Relaxed structures from a DFT study of these cases:
- (cyclopentadienyl)tris(dimethylamido)hafnium adsorbed on a full inhibitor layer of pyrrole (bound by pyrrole → C4H4N* + ½ H2; 4.0 per nm²) on bare Cu(111)
- the reaction HfCp(NMe2)3 → C11H22HfN3* + H* (by C-H scission; HfCp(NMe2)3 = (cyclopentadienyl)tris(dimethylamido)hafnium) at a full inhibitor layer of pyrrole (bound by pyrrole → C4H4N* + ½ H2; 4.0 per nm²) on bare Cu(111)
- the reaction HfCp(NMe2)3 → Hf(C5H5)(NMe2)2* + NMe2* (HfCp(NMe2)3 = (cyclopentadienyl)tris(dimethylamido)hafnium) at a full inhibitor layer of pyrrole (bound by pyrrole → C4H4N* + ½ H2; 4.0 per nm²) on bare Cu(111)
- the reaction [C4H4N]* + HfCp(NMe2)3 → NMe2* + [C4H4N]Hf(C5H5)(NMe2)2* (HfCp(NMe2)3 = (cyclopentadienyl)tris(dimethylamido)hafnium) at a full inhibitor layer of pyrrole (bound by pyrrole → C4H4N* + ½ H2; 4.0 per nm²) on bare Cu(111)
- (cyclopentadienyl)tris(dimethylamido)hafnium adsorbed on a full inhibitor layer of pyrrole (bound by pyrrole → C4H4N* + ½ H2; 4.0 per nm²), less one molecule per cell, on bare Cu(111)
- the reaction HfCp(NMe2)3 → C11H22HfN3* + H* (by C-H scission; HfCp(NMe2)3 = (cyclopentadienyl)tris(dimethylamido)hafnium) at a full inhibitor layer of pyrrole (bound by pyrrole → C4H4N* + ½ H2; 4.0 per nm²), less one molecule per cell, on bare Cu(111)
- the reaction [C4H4N]* + HfCp(NMe2)3 → NMe2* + [C4H4N]Hf(C5H5)(NMe2)2* (HfCp(NMe2)3 = (cyclopentadienyl)tris(dimethylamido)hafnium) at a full inhibitor layer of pyrrole (bound by pyrrole → C4H4N* + ½ H2; 4.0 per nm²), less one molecule per cell, on bare Cu(111)
- the reaction HfCp(NMe2)3 → Hf(C5H5)(NMe2)2* + NMe2* (HfCp(NMe2)3 = (cyclopentadienyl)tris(dimethylamido)hafnium) at a full inhibitor layer of pyrrole (bound by pyrrole → C4H4N* + ½ H2; 4.0 per nm²), less one molecule per cell, on bare Cu(111)

They can include metastable forms and reference structures, such as a clean host or a free molecule. Learned potentials proposed many of the starting structures, and made any amorphous part.

A slab (C31Cu108H43HfN8), relaxed in r2SCAN+rVV10 with the first 54 atoms held:
191
Lattice="13.0813 0 0 -6.5407 11.3288 0 0 0 27.5" pbc="T T F"
Cu 2.907 0 6
Cu 7.267 0 6
Cu 11.628 0 6
Cu 0.727 1.259 6
Cu 5.087 1.259 6
Cu 9.448 1.259 6
Cu -1.454 2.518 6
Cu 2.907 2.518 6
Cu 7.267 2.518 6
Cu 0.727 3.776 6
Cu 5.087 3.776 6
Cu 9.448 3.776 6
Cu -1.454 5.035 6
Cu 2.907 5.035 6
Cu 7.267 5.035 6
Cu -3.634 6.294 6
Cu 0.727 6.294 6
Cu 5.087 6.294 6
Cu -1.454 7.553 6
Cu 2.907 7.553 6
Cu 7.267 7.553 6
Cu -3.634 8.811 6
Cu 0.727 8.811 6
Cu 5.087 8.811 6
Cu -5.814 10.07 6
Cu -1.453 10.07 6
Cu 2.907 10.07 6
Cu 1.454 0 8.055
Cu 5.814 0 8.055
Cu 10.174 0 8.055
Cu -0.727 1.259 8.055
Cu 3.634 1.259 8.055
Cu 7.994 1.259 8.055
Cu 1.454 2.518 8.055
Cu 5.814 2.518 8.055
Cu 10.174 2.518 8.055
Cu -0.727 3.776 8.055
Cu 3.634 3.776 8.055
Cu 7.994 3.776 8.055
Cu -2.907 5.035 8.055
Cu 1.454 5.035 8.055
Cu 5.814 5.035 8.055
Cu -0.727 6.294 8.055
Cu 3.634 6.294 8.055
Cu 7.994 6.294 8.055
Cu -2.907 7.553 8.055
Cu 1.454 7.553 8.055
Cu 5.814 7.553 8.055
Cu -5.087 8.811 8.055
Cu -0.727 8.811 8.055
Cu 3.634 8.811 8.055
Cu -2.907 10.07 8.055
Cu 1.454 10.07 8.055
Cu 5.814 10.07 8.055
Cu 0.015 0.015 10.119
Cu 4.375 0.008 10.097
Cu 6.536 1.237 10.094
Cu 2.175 1.25 10.114
Cu 10.894 1.251 10.117
Cu 0.002 2.491 10.105
Cu 4.34 2.476 10.15
Cu 8.723 2.488 10.122
Cu 2.189 3.741 10.09
Cu 6.528 3.752 10.073
Cu 10.887 3.752 10.123
Cu -0.017 5.048 10.125
Cu 4.35 5.022 10.053
Cu 8.705 5.024 10.075
Cu -2.199 6.262 10.108
Cu 2.147 6.281 10.102
Cu 6.537 6.304 10.091
Cu 0.002 7.528 10.094
Cu 8.687 7.537 10.094
Cu 4.354 7.558 10.093
Cu -2.186 8.792 10.055
Cu 2.186 8.821 10.102
Cu 4.355 10.048 10.14
Cu -4.378 10.052 10.064
Cu 0.01 10.064 10.08
Cu 8.754 0.003 10.191
Cu 6.519 8.777 10.154
Cu 0.732 3.81 12.045
Cu -3.604 11.228 12.045
Cu -1.378 2.492 12.117
Cu 7.209 2.5 12.088
Cu 5.048 3.788 12.086
Cu 9.322 3.836 12.104
Cu 2.917 5.01 12.075
Cu 7.182 5.021 12.066
Cu 5.045 6.265 12.06
Cu 9.428 6.298 12.117
Cu -1.494 7.539 12.074
Cu 2.9 7.527 12.069
Cu -3.623 8.794 12.067
Cu 0.709 8.807 12.08
Cu -1.447 10.006 12.067
Cu 7.27 10.039 12.106
Cu 0.74 11.296 12.134
Cu 5.13 11.298 12.097
Cu 5.091 1.205 12.231
Cu -1.49 5.008 12.19
Cu 0.774 1.208 12.277
Cu 9.471 1.253 12.305
Cu 2.92 2.489 12.254
Cu 0.713 6.308 12.261
Cu 7.263 7.524 12.26
Cu 5.077 8.784 12.258
Cu 2.91 10.045 12.281
N 1.928 1.772 13.835
N 5.703 1.279 14.077
N 9.917 2.224 14.065
N 7.643 7.14 14.133
H -3.583 11.232 14.071
C 11.236 2.59 14.233
C 9.18 3.389 14.188
H 1.024 3.651 14.224
N 0.727 6.608 14.173
H 11.979 1.818 14.404
H 8.112 3.332 14.368
C 10.028 4.496 14.424
H 4.253 7.384 14.389
H 1.968 8.868 14.444
H -0.201 10.584 14.398
C -1.733 3.985 14.458
H 6.219 5.595 14.521
H -1.1 7.699 14.467
H -3.871 8.545 14.533
C 4.187 8.457 14.498
C 2.981 9.248 14.502
H 5.275 3.317 14.558
C 2.496 0.71 14.665
H 9.718 5.496 14.7
H 2.528 5.587 14.69
C 6.312 0.267 14.786
C 1.457 2.799 14.759
H -0.853 4.535 14.765
C 5.734 2.391 14.884
C 7.02 6.203 14.922
C -0.228 7.251 14.93
C 8.586 7.752 14.928
C 5.192 9.273 15.002
C 3.348 10.492 15.006
C 1.665 6.131 15.053
H 9.255 0.02 15.175
H 6.225 9.012 15.174
H 1.709 0.249 15.273
H 3.285 1.097 15.325
N 4.686 10.512 15.345
H 2.285 3.191 15.366
H 0.696 2.405 15.452
C 6.723 0.732 16.025
C 6.35 2.093 16.09
C 7.552 6.221 16.201
C 8.559 7.214 16.204
C 0.095 7.169 16.273
C 1.311 6.448 16.351
H -5.296 9.929 16.43
H 9.994 3.175 16.593
H 7.207 0.145 16.793
H 9.34 1.573 16.939
H 6.499 2.774 16.915
H 7.254 5.591 17.025
H -3.895 7.507 17.033
H -0.481 7.575 17.091
H -0.884 3.783 17.243
H 1.866 6.197 17.243
C 9.983 2.367 17.328
H 3.609 8.747 17.256
C -5.756 10.238 17.356
Hf 4.981 11.22 17.423
H 1.462 1.01 17.605
N 11.34 1.892 17.603
H 1.93 9.048 17.654
H 6.243 8.39 17.945
C 0.906 0.165 17.984
C -0.917 3.008 18.02
C 2.955 9.178 18.024
H 0.104 2.696 18.226
H 9.516 2.76 18.243
C 6.517 9.411 18.172
N 3.261 10.579 18.261
H -1.325 3.48 18.926
H 3.068 8.575 18.938
H 1.387 11.096 19.08
C 0.168 0.12 19.194
C 6.143 10.156 19.316
C 2.458 11.134 19.324
H 9.267 0.846 19.51
H 0.055 0.929 19.9
H 5.522 9.808 20.127
H 2.593 10.575 20.263

A slab (C31Cu108H43HfN8), relaxed in r2SCAN+rVV10 with the first 54 atoms held:
191
Lattice="13.0813 0 0 -6.5407 11.3288 0 0 0 27.5" pbc="T T F"
Cu 2.907 0 6
Cu 7.267 0 6
Cu 11.628 0 6
Cu 0.727 1.259 6
Cu 5.087 1.259 6
Cu 9.448 1.259 6
Cu -1.454 2.518 6
Cu 2.907 2.518 6
Cu 7.267 2.518 6
Cu 0.727 3.776 6
Cu 5.087 3.776 6
Cu 9.448 3.776 6
Cu -1.454 5.035 6
Cu 2.907 5.035 6
Cu 7.267 5.035 6
Cu -3.634 6.294 6
Cu 0.727 6.294 6
Cu 5.087 6.294 6
Cu -1.454 7.553 6
Cu 2.907 7.553 6
Cu 7.267 7.553 6
Cu -3.634 8.811 6
Cu 0.727 8.811 6
Cu 5.087 8.811 6
Cu -5.814 10.07 6
Cu -1.453 10.07 6
Cu 2.907 10.07 6
Cu 1.454 0 8.055
Cu 5.814 0 8.055
Cu 10.174 0 8.055
Cu -0.727 1.259 8.055
Cu 3.634 1.259 8.055
Cu 7.994 1.259 8.055
Cu 1.454 2.518 8.055
Cu 5.814 2.518 8.055
Cu 10.174 2.518 8.055
Cu -0.727 3.776 8.055
Cu 3.634 3.776 8.055
Cu 7.994 3.776 8.055
Cu -2.907 5.035 8.055
Cu 1.454 5.035 8.055
Cu 5.814 5.035 8.055
Cu -0.727 6.294 8.055
Cu 3.634 6.294 8.055
Cu 7.994 6.294 8.055
Cu -2.907 7.553 8.055
Cu 1.454 7.553 8.055
Cu 5.814 7.553 8.055
Cu -5.087 8.811 8.055
Cu -0.727 8.811 8.055
Cu 3.634 8.811 8.055
Cu -2.907 10.07 8.055
Cu 1.454 10.07 8.055
Cu 5.814 10.07 8.055
Cu 4.353 5.032 10.046
Cu -0.003 0.006 10.095
Cu 2.17 1.237 10.108
Cu 6.535 1.245 10.094
Cu 10.883 1.265 10.124
Cu -0.003 2.48 10.135
Cu 4.37 2.486 10.084
Cu 6.553 3.745 10.094
Cu 10.889 3.739 10.132
Cu 2.166 3.769 10.058
Cu -0.017 5.027 10.11
Cu 8.724 5.017 10.108
Cu -2.201 6.268 10.108
Cu 2.145 6.305 10.135
Cu 6.547 6.298 10.097
Cu 0.002 7.512 10.109
Cu 4.337 7.545 10.087
Cu 8.701 7.541 10.098
Cu -2.184 8.799 10.058
Cu 2.181 8.802 10.113
Cu 6.543 8.766 10.108
Cu -0.012 10.049 10.062
Cu -4.358 10.078 10.091
Cu 4.342 10.052 10.107
Cu 2.201 11.325 10.129
Cu 4.34 0.015 10.173
Cu 8.706 2.497 10.176
Cu 2.929 2.561 12.04
Cu 5.056 3.825 12.043
Cu 7.24 10.01 12.049
Cu 0.713 11.252 12.039
Cu 0.761 3.766 12.078
Cu -1.488 5.018 12.137
Cu 2.927 5.029 12.06
Cu 7.226 5.01 12.085
Cu -3.642 6.316 12.139
Cu 5.073 6.279 12.067
Cu -1.484 7.551 12.089
Cu -3.604 8.831 12.052
Cu 0.692 8.785 12.082
Cu 5.09 8.779 12.121
Cu -1.458 10.035 12.112
Cu 5.087 11.273 12.075
Cu 0.774 1.227 12.243
Cu 5.075 1.249 12.234
Cu 9.413 1.189 12.238
Cu -1.368 2.484 12.18
Cu 7.189 2.475 12.213
Cu 9.384 3.815 12.19
Cu 2.932 7.538 12.186
Cu 2.888 10.027 12.216
Cu 0.698 6.266 12.263
Cu 7.272 7.535 12.265
Cu -3.627 11.3 12.279
N 1.817 0.611 13.841
N 6.023 1.797 13.941
N 9.77 1.788 14.131
H 2.96 2.383 14.139
N 7.874 7.088 14.085
C 11.14 1.923 14.232
N 0.593 5.917 14.171
H -5.855 10.154 14.16
C 9.253 3.063 14.253
H 11.752 1.041 14.388
C -1.572 3.274 14.396
H 5.186 3.726 14.381
C 10.285 4.013 14.405
H 2.206 4.534 14.429
H 2.987 6.813 14.439
H -3.529 8.387 14.396
H 1.196 8.846 14.356
H 0.324 11.195 14.355
H 8.198 3.205 14.46
H 6.427 5.584 14.546
C 3.211 7.867 14.532
C 2.267 8.943 14.495
C 2.465 1.589 14.716
H -0.597 3.654 14.675
H 10.165 5.046 14.703
H -1.063 7.155 14.711
C -5.336 10.95 14.718
C 6.526 0.807 14.771
C 5.654 2.835 14.783
C -4.121 7.567 14.785
C 1.395 5.074 14.903
C 7.314 6.108 14.874
C 4.389 8.403 15.038
C 2.939 10.069 14.961
C -0.306 6.461 15.054
H 2.572 11.079 15.083
H 5.321 7.894 15.233
H 3.242 1.12 15.334
N 4.226 9.737 15.34
H 0.457 0.09 15.378
H 1.733 2.078 15.377
H -4.585 10.463 15.355
C 9.081 6.909 15.997
C 6.485 1.21 16.085
C 5.924 2.514 16.093
C 8.026 5.971 16.053
C 1.023 5.094 16.236
C -0.075 5.98 16.331
H 7.154 8.713 16.341
H 10.185 2.532 16.62
H 7.809 5.276 16.85
H -3.25 7.096 16.75
H 6.807 0.63 16.937
H 9.256 1.08 16.996
H 5.733 3.139 16.952
H 1.491 4.539 17.037
H -0.594 2.713 17.199
H -0.627 6.242 17.222
H 2.785 8.138 17.217
C 6.741 9.018 17.29
C 10.043 1.743 17.364
Hf 4.59 10.35 17.425
N 11.295 1.026 17.61
H 1.187 8.749 17.602
H -5.334 10.957 17.674
H 5.368 7.336 17.781
C -0.764 1.977 17.996
C 2.214 8.677 17.982
C 7.059 10.192 18
C 5.808 8.282 18.061
H 0.182 1.483 18.21
N 2.776 9.991 18.244
H 9.68 2.219 18.286
H -1.07 2.54 18.89
H 2.195 8.052 18.888
H 1.014 10.825 19.045
C 6.315 10.196 19.207
C 5.549 9.005 19.25
C 2.072 10.673 19.303
H 9.057 0.32 19.501
H 4.873 8.711 20.038
H 6.327 10.969 19.959
H 2.093 10.093 20.239

A slab (C20Cu108H20N5), relaxed in r2SCAN+rVV10 with the first 54 atoms held:
153
Lattice="13.0813 0 0 -6.5407 11.3288 0 0 0 25" pbc="T T F"
Cu 2.907 0 6
Cu 7.267 0 6
Cu 11.628 0 6
Cu 0.727 1.259 6
Cu 5.087 1.259 6
Cu 9.448 1.259 6
Cu -1.454 2.518 6
Cu 2.907 2.518 6
Cu 7.267 2.518 6
Cu 0.727 3.776 6
Cu 5.087 3.776 6
Cu 9.448 3.776 6
Cu -1.454 5.035 6
Cu 2.907 5.035 6
Cu 7.267 5.035 6
Cu -3.634 6.294 6
Cu 0.727 6.294 6
Cu 5.087 6.294 6
Cu -1.454 7.553 6
Cu 2.907 7.553 6
Cu 7.267 7.553 6
Cu -3.634 8.811 6
Cu 0.727 8.811 6
Cu 5.087 8.811 6
Cu -5.814 10.07 6
Cu -1.453 10.07 6
Cu 2.907 10.07 6
Cu 1.454 0 8.056
Cu 5.814 0 8.056
Cu 10.174 0 8.056
Cu -0.727 1.259 8.056
Cu 3.634 1.259 8.056
Cu 7.994 1.259 8.056
Cu 1.454 2.518 8.056
Cu 5.814 2.518 8.056
Cu 10.174 2.518 8.056
Cu -0.727 3.776 8.056
Cu 3.634 3.776 8.056
Cu 7.994 3.776 8.056
Cu -2.907 5.035 8.056
Cu 1.454 5.035 8.056
Cu 5.814 5.035 8.056
Cu -0.727 6.294 8.056
Cu 3.634 6.294 8.056
Cu 7.994 6.294 8.056
Cu -2.907 7.553 8.056
Cu 1.454 7.553 8.056
Cu 5.814 7.553 8.056
Cu -5.087 8.811 8.056
Cu -0.727 8.811 8.056
Cu 3.634 8.811 8.056
Cu -2.907 10.07 8.056
Cu 1.454 10.07 8.056
Cu 5.814 10.07 8.056
Cu 4.373 0.014 10.125
Cu 8.748 0.014 10.134
Cu 2.172 1.243 10.069
Cu 6.53 1.247 10.096
Cu -0.014 2.507 10.081
Cu 4.356 2.483 10.096
Cu 6.537 3.738 10.075
Cu 10.885 3.746 10.138
Cu 2.167 3.766 10.075
Cu -0.019 5.035 10.141
Cu 4.347 5.034 10.055
Cu 8.722 5.028 10.102
Cu 2.152 6.295 10.121
Cu 6.539 6.305 10.083
Cu 0.001 7.517 10.097
Cu 8.722 7.536 10.094
Cu 4.343 7.561 10.101
Cu -2.177 8.793 10.06
Cu 2.184 8.81 10.111
Cu 6.547 8.782 10.113
Cu -0.001 10.049 10.068
Cu -4.362 10.065 10.058
Cu 6.501 11.317 10.111
Cu 10.896 1.229 10.165
Cu 8.701 2.494 10.159
Cu -2.213 6.256 10.155
Cu 4.358 10.05 10.151
Cu 5.017 3.796 12.048
Cu 7.183 4.987 12.03
Cu 0.715 11.275 12.05
Cu 0.776 1.219 12.099
Cu -1.343 2.48 12.132
Cu 2.885 2.496 12.105
Cu 0.76 3.747 12.103
Cu 9.346 3.823 12.148
Cu 2.906 5.005 12.082
Cu 5.06 6.251 12.078
Cu -1.485 7.551 12.087
Cu 0.687 8.795 12.093
Cu -3.592 8.866 12.051
Cu -1.449 10.047 12.105
Cu -5.75 10.063 12.072
Cu -3.628 11.327 12.123
Cu 7.17 2.471 12.201
Cu -1.485 5.008 12.215
Cu 0.712 6.28 12.231
Cu 2.906 7.537 12.166
Cu 7.313 7.526 12.188
Cu 5.164 8.699 12.15
Cu 2.847 10.049 12.174
Cu 5.042 1.228 12.269
Cu 9.452 1.279 12.274
Cu 9.419 6.312 12.252
Cu 5.136 11.24 12.267
N 6.033 1.818 13.913
N 8.305 6.979 13.899
N 10.023 2.16 14.045
N 0.758 6.363 14.14
N 4.718 10.449 14.112
C 11.375 2.39 14.235
C 9.4 3.375 14.261
H 5.09 3.706 14.341
H 6.951 5.355 14.32
C 5.3 9.207 14.279
C 3.359 10.255 14.294
H 12.038 1.549 14.392
H 8.331 3.406 14.442
H -3.488 8.649 14.352
H 6.373 9.119 14.416
H 0.485 11.293 14.358
H -0.858 7.717 14.528
H 2.727 11.118 14.456
C -1.471 3.746 14.567
C 10.35 4.374 14.583
H 2.364 5.009 14.566
C 4.32 8.23 14.565
C 3.077 8.901 14.578
C 6.729 0.938 14.731
C 5.703 2.897 14.723
C 7.518 6.185 14.724
C -4.178 7.909 14.742
H 4.506 7.204 14.845
H -0.53 4.178 14.884
H -2.944 5.382 14.911
H 2.122 8.486 14.877
C 1.599 5.66 14.972
C -0.093 7.077 14.951
C 6.851 1.454 16
C 6.194 2.709 15.995
C 7.616 6.601 16.031
C 8.505 7.705 16.043
C 1.284 5.922 16.293
C 0.198 6.829 16.28
H 7.344 0.982 16.835
H 6.08 3.386 16.827
H 7.116 6.159 16.878
H -4.259 8.277 16.9
H -0.313 7.247 17.132
H 1.775 5.507 17.16
